Relaxed surfaces of ZrTi2O6 (Pbcn)

Miller indices refer to the conventional cell with roughly a = 14.2 Å, b = 5.5 Å, c = 5.0 Å. A slab's termination, or an adsorbate's site, needn't be the most stable one. Unless it was free, the lattice is the bulk crystal's, which may come from another functional.

A (110) slab (72 O, 24 Ti and 12 Zr atoms), relaxed in r2SCAN:
108
Lattice="5.0005 0 0 0 15.2003 0 0 0 29.9289" pbc="T T F"
O 0.055 7.056 7.519
O 2.445 14.656 7.519
O 1.692 1.987 8.23
O 0.808 9.587 8.23
O 2.535 4.774 8.331
O 4.966 12.375 8.331
Ti 3.101 0.899 8.382
Ti 4.4 8.5 8.382
Zr 1.282 6.218 8.871
Zr 1.218 13.818 8.871
O 4.774 0.07 9.163
O 4.177 2.53 9.216
O 2.727 7.67 9.163
O 3.324 10.13 9.216
Ti 3.287 4.083 9.804
Ti 4.214 11.684 9.804
Ti 0.8 1.769 9.889
Ti 1.7 9.369 9.889
O 2.304 0.344 9.979
O 4.79 5.324 9.992
O 0.197 7.944 9.979
O 2.711 12.925 9.992
O 1.687 3.247 10.565
O 0.813 10.847 10.565
O 2.304 5.637 10.804
O 0.196 13.237 10.804
Zr 3.679 7.175 11.349
Zr 3.821 14.775 11.349
O 0.321 0.939 11.596
O 2.179 8.54 11.596
O 4.206 3.673 11.767
Ti 0.831 4.704 11.766
O 3.295 11.273 11.767
Ti 1.669 12.304 11.766
O 0.289 6.333 12.431
O 2.211 13.933 12.431
O 2.835 1.234 12.51
O 4.666 8.834 12.51
Ti 3.406 2.834 13.211
O 1.734 3.879 13.152
Ti 4.095 10.435 13.211
O 0.766 11.479 13.152
O 2.803 6.683 13.302
O 4.698 14.283 13.302
Zr 1.251 0.454 13.603
Zr 1.249 8.054 13.603
O 4.855 1.962 14.173
O 2.646 9.562 14.173
O 4.254 4.365 14.388
O 3.247 11.965 14.388
O 2.35 2.228 14.9
Ti 3.411 5.945 14.888
O 0.15 9.828 14.9
Ti 4.09 13.545 14.888
Ti 0.911 3.526 15.041
O 4.85 7.242 15.029
Ti 1.59 11.126 15.041
O 2.651 14.842 15.029
O 1.754 5.105 15.541
O 0.746 12.706 15.541
O 2.354 7.509 15.756
O 0.146 15.109 15.756
Zr 3.749 1.417 16.326
Zr 3.752 9.017 16.326
O 0.303 2.787 16.627
O 2.198 10.387 16.627
Ti 0.906 6.636 16.718
Ti 1.594 14.236 16.718
O 4.234 5.592 16.777
O 3.267 13.192 16.777
O 2.165 0.636 17.419
O 0.335 8.237 17.419
O 2.789 3.138 17.498
O 4.712 10.738 17.498
Ti 3.332 4.767 18.163
O 1.706 5.798 18.162
Ti 4.169 12.367 18.163
O 0.794 13.398 18.162
O 4.68 0.931 18.333
O 2.821 8.531 18.333
Zr 1.179 2.296 18.58
Zr 1.321 9.896 18.58
O 4.805 3.834 19.125
O 2.696 11.434 19.125
O 4.188 6.224 19.364
O 3.313 13.824 19.364
O 2.697 1.526 19.95
O 2.289 4.146 19.937
O 4.804 9.127 19.95
O 0.211 11.746 19.937
Ti 4.2 0.101 20.04
Ti 3.301 7.702 20.04
Ti 0.786 5.387 20.125
Ti 1.714 12.987 20.125
O 1.677 6.941 20.713
O 0.823 14.541 20.713
O 0.226 1.8 20.766
O 2.274 9.401 20.766
Zr 3.782 3.253 21.057
Zr 3.719 10.853 21.057
Ti 1.9 0.971 21.547
Ti 0.601 8.571 21.547
O 0.035 4.696 21.597
O 2.466 12.296 21.597
O 4.193 7.483 21.699
O 3.308 15.084 21.699
O 2.555 2.415 22.41
O 4.945 10.015 22.41

A (010) slab (48 O, 16 Ti and 8 Zr atoms), relaxed in r2SCAN:
72
Lattice="5.0005 0 0 0 14.2343 0 0 0 24.9068" pbc="T T F"
O 2.494 1.268 7.528
O 0.006 12.967 7.528
O 2.572 5.834 7.587
O 4.929 8.4 7.587
O 4.663 3.492 7.651
O 2.837 10.742 7.651
Ti 1.152 2.357 8.176
Ti 1.348 11.877 8.176
Zr 1.25 7.117 8.476
Zr 3.75 0 8.585
Ti 3.561 4.641 8.583
Ti 3.94 9.593 8.583
O 1.99 3.622 9.129
O 0.51 10.613 9.129
O 0.331 1.147 9.247
O 2.169 13.087 9.247
O 4.913 5.833 9.3
O 2.588 8.402 9.3
O 2.402 5.895 10.191
O 0.098 8.339 10.191
O 2.822 1.141 10.296
O 4.679 13.094 10.296
O 4.37 3.672 10.4
O 3.13 10.562 10.4
Ti 0.994 4.723 10.755
Ti 1.507 9.511 10.755
Zr 1.25 0 11.063
Zr 3.75 7.117 11.209
Ti 3.477 2.442 11.441
Ti 4.023 11.792 11.441
O 1.822 3.438 11.798
O 0.678 10.796 11.798
O 0.327 5.96 11.945
O 2.173 8.274 11.945
O 4.907 1.264 12.04
O 2.594 12.971 12.04
O 2.407 1.264 12.866
O 0.094 12.971 12.866
O 2.827 5.96 12.962
O 4.674 8.274 12.962
O 4.322 3.438 13.108
O 3.178 10.796 13.108
Ti 0.977 2.442 13.466
Ti 1.523 11.792 13.466
Zr 1.25 7.117 13.697
Zr 3.75 0 13.844
Ti 3.494 4.723 14.152
Ti 4.007 9.511 14.152
O 1.87 3.672 14.507
O 0.63 10.562 14.507
O 0.321 1.141 14.611
O 2.179 13.094 14.611
O 4.902 5.895 14.716
O 2.598 8.339 14.716
O 2.413 5.833 15.607
O 0.088 8.402 15.607
O 2.831 1.147 15.66
O 4.67 13.087 15.66
O 4.49 3.622 15.778
O 3.01 10.613 15.778
Zr 1.25 0 16.322
Ti 1.061 4.641 16.324
Ti 1.44 9.593 16.324
Zr 3.75 7.117 16.431
Ti 3.652 2.357 16.731
Ti 3.849 11.877 16.731
O 2.163 3.492 17.256
O 0.072 5.834 17.32
O 2.428 8.4 17.32
O 0.337 10.742 17.256
O 4.994 1.268 17.379
O 2.506 12.967 17.379

A (311) slab (96 O, 32 Ti and 16 Zr atoms), relaxed in r2SCAN:
144
Lattice="7.3101 0 0 2.9517 17.9543 0 0 0 26.5357" pbc="T T F"
O 7.166 0.292 7.531
O 1.887 2.359 7.758
O 6.631 11.846 7.846
O 7.396 17.207 7.933
O 7.415 5.136 8.162
O 2.858 5.371 8.2
O 3.796 8.039 8.23
O 7.805 14.358 8.168
O 3.257 11.007 8.284
O 5.085 14.267 8.382
Ti 1.452 0.759 8.503
O 5.23 2.153 8.457
Ti 6.592 15.627 8.532
O 4.756 16.734 8.566
Ti 5.775 0.263 8.651
O 8.417 7.868 8.823
Ti 2.714 9.383 8.92
Zr 4.984 12.18 8.905
Zr 8.208 12.478 8.902
Zr 3.371 3.21 9.028
Zr 6.768 3.429 9.044
Ti 4.257 6.435 9.034
O 5.045 4.608 9.124
Ti 1.337 5.952 9.125
Ti 3.631 15.325 9.155
O 2.815 13.554 9.33
O 8.285 10.268 9.542
Ti 6.896 8.888 9.556
O 9.441 16.45 9.59
O 2.918 1.281 9.739
O 5.557 10.159 9.728
O 7.493 1.334 9.751
O 5.828 7.316 9.836
O 1.57 4.009 9.977
O 6.701 12.889 10.17
O 3.085 6.562 10.42
O 6.694 15.904 10.362
O 5.288 0.382 10.72
O 3.156 9.503 10.694
O 4.048 15.092 10.93
O 7.749 5.952 11.015
O 4.361 12.111 10.982
O 3.976 3.13 11.142
O 6.653 3.308 11.089
O 8.968 12.106 11.237
Ti 8.486 16.415 11.277
O 7.104 8.823 11.386
Ti 3.088 13.365 11.376
O 8.619 14.536 11.593
O 4.756 17.805 11.566
Zr 3.52 1.128 11.71
Ti 1.084 4.1 11.848
Ti 6.448 6.94 11.773
Zr 4.965 10.145 11.8
Ti 5.413 16.138 11.844
Zr 7.247 1.065 11.869
Zr 8.822 10.085 11.871
Ti 7.322 13.17 11.891
O 5.067 5.651 12.019
O 1.588 2.372 12.115
Ti 5.235 3.822 12.31
Ti 3.312 6.813 12.267
O 6.723 11.272 12.267
O 4.757 8.089 12.419
O 9.723 17.076 12.486
O 2.028 8.041 12.637
O 5.955 14.234 12.558
O 7.028 16.936 12.584
O 2.376 5.128 12.73
O 5.487 1.838 12.862
O 3.304 10.689 12.97
O 3.246 13.644 13.23
O 7.015 4.31 13.306
O 6.958 7.265 13.566
O 4.775 16.116 13.674
O 7.886 12.826 13.806
O 8.233 9.913 13.899
O 0.539 0.879 14.05
O 3.234 1.018 13.952
O 4.307 3.721 13.977
O 5.505 9.865 14.117
Ti 5.026 14.132 14.226
O 3.539 6.683 14.269
Ti 6.95 11.141 14.269
O 8.674 15.582 14.421
O 5.195 12.304 14.516
Ti 2.94 4.784 14.645
Ti 4.849 1.816 14.692
Zr 5.297 7.809 14.736
Zr 1.44 7.869 14.665
Ti 9.178 13.854 14.688
Zr 3.015 16.89 14.667
Ti 3.814 11.014 14.763
Zr 6.742 16.826 14.826
O 1.642 3.419 14.942
O 5.506 0.149 14.969
O 3.158 9.132 15.15
Ti 7.174 4.59 15.159
Ti 1.776 1.539 15.258
O 1.294 5.848 15.298
O 3.609 14.647 15.447
O 6.286 14.824 15.394
O 2.512 12.002 15.521
O 6.214 2.862 15.606
O 5.901 5.843 15.553
O 7.105 8.451 15.842
O 4.974 17.573 15.816
O 7.177 11.392 16.115
O 3.568 2.05 16.173
O 3.56 5.065 16.366
O 8.691 13.945 16.559
O 4.434 10.639 16.699
O 4.705 7.795 16.808
O 2.769 16.62 16.785
O 7.344 16.673 16.797
O 0.821 1.504 16.946
O 1.977 7.687 16.994
Ti 3.366 9.067 16.98
O 7.446 4.4 17.205
Ti 6.631 2.629 17.38
Ti 8.925 12.002 17.411
O 5.217 13.347 17.412
Ti 6.004 11.52 17.502
Zr 3.494 14.525 17.492
Zr 6.891 14.744 17.507
Zr 2.054 5.476 17.634
Zr 5.277 5.774 17.631
Ti 7.548 8.571 17.616
O 1.845 10.086 17.713
Ti 4.486 17.691 17.885
O 5.505 1.22 17.97
Ti 3.67 2.327 18.004
Ti 8.81 17.195 18.033
O 5.031 15.801 18.078
O 5.177 3.687 18.154
O 7.005 6.947 18.252
O 6.466 9.915 18.306
O 7.404 12.583 18.336
O 2.457 3.596 18.367
O 2.847 12.818 18.374
O 2.865 0.748 18.602
O 3.63 6.108 18.689
O 8.374 15.595 18.778
O 3.096 17.662 19.005

A (310) slab (72 O, 24 Ti and 12 Zr atoms), relaxed in r2SCAN:
108
Lattice="5.0005 0 0 0 21.4129 0 0 0 24.999" pbc="T T F"
O 1.136 4.349 7.112
O 1.669 7.782 7.133
O 1.365 15.055 7.112
O 0.831 18.488 7.133
O 1.556 0.842 7.198
O 0.944 11.549 7.198
Ti 1.108 2.581 7.792
Ti 1.599 6.033 7.779
Ti 1.392 13.288 7.792
Ti 0.902 16.74 7.779
Zr 1.286 9.662 7.861
Zr 1.215 20.369 7.861
O 4.427 2.143 8.154
O 3.074 12.849 8.154
O 3.266 5.611 8.316
O 4.234 16.318 8.316
O 4.522 9.068 8.391
O 2.979 19.775 8.391
O 1.92 2.842 9.44
O 0.731 6.284 9.39
O 0.58 13.549 9.44
O 1.77 16.99 9.39
O 2.352 10.083 9.527
O 0.148 20.789 9.527
Zr 3.694 1.902 9.993
Ti 4.005 5.613 9.963
Zr 3.807 12.608 9.993
Ti 3.496 16.319 9.963
Ti 3.975 9.117 10.13
Ti 3.525 19.824 10.13
O 4.568 3.846 10.235
O 2.933 14.552 10.235
O 2.614 0.187 10.308
O 3.174 7.432 10.344
O 4.887 10.894 10.308
O 4.327 18.138 10.344
O 0.635 8.585 11.022
O 1.865 19.292 11.022
O 2.507 5.183 11.176
O 4.994 15.889 11.176
O 0.337 1.532 11.253
Ti 1.547 6.985 11.322
O 2.163 12.239 11.253
Ti 0.953 17.691 11.322
Ti 1.445 10.549 11.38
Ti 1.055 21.255 11.38
Zr 1.165 3.656 11.51
Zr 1.335 14.362 11.51
O 0.051 5.858 11.801
O 2.449 16.565 11.801
O 2.8 2.426 11.959
O 3.097 9.649 11.958
O 4.701 13.133 11.959
O 4.404 20.355 11.958
O 2.201 7.036 13.04
O 0.597 10.52 13.041
O 0.3 17.743 13.04
O 1.903 21.226 13.041
O 4.95 3.604 13.198
O 2.551 14.31 13.198
Zr 3.835 5.807 13.489
Zr 3.666 16.513 13.489
Ti 3.946 9.62 13.619
Ti 3.555 20.327 13.619
Ti 3.453 2.478 13.677
O 4.663 7.93 13.746
Ti 4.047 13.184 13.677
O 2.838 18.636 13.746
O 2.494 4.279 13.823
O 0.007 14.986 13.823
O 4.365 0.877 13.977
O 3.136 11.584 13.977
O 1.827 2.03 14.655
O 2.386 9.275 14.691
O 0.674 12.737 14.655
O 0.114 19.981 14.691
O 0.433 5.617 14.764
O 2.068 16.323 14.764
Ti 1.025 0.345 14.869
Ti 1.475 11.052 14.869
Ti 0.996 3.85 15.036
Zr 1.307 7.561 15.006
Ti 1.504 14.556 15.036
Zr 1.194 18.267 15.006
O 4.853 10.086 15.472
O 2.648 20.793 15.472
O 4.27 3.178 15.609
O 3.08 6.62 15.559
O 3.231 13.885 15.609
O 4.421 17.327 15.559
O 0.478 0.394 16.608
O 2.022 11.101 16.608
O 1.734 3.851 16.683
O 0.766 14.558 16.683
O 0.574 7.32 16.845
O 1.927 18.026 16.845
Zr 3.786 10.506 17.138
Zr 3.715 21.213 17.138
Ti 3.402 3.429 17.22
Ti 3.892 6.881 17.207
Ti 4.099 14.135 17.22
Ti 3.608 17.588 17.207
O 3.444 8.62 17.801
O 4.057 19.326 17.801
O 3.332 1.681 17.866
O 3.865 5.114 17.887
O 4.169 12.387 17.866
O 3.636 15.82 17.887
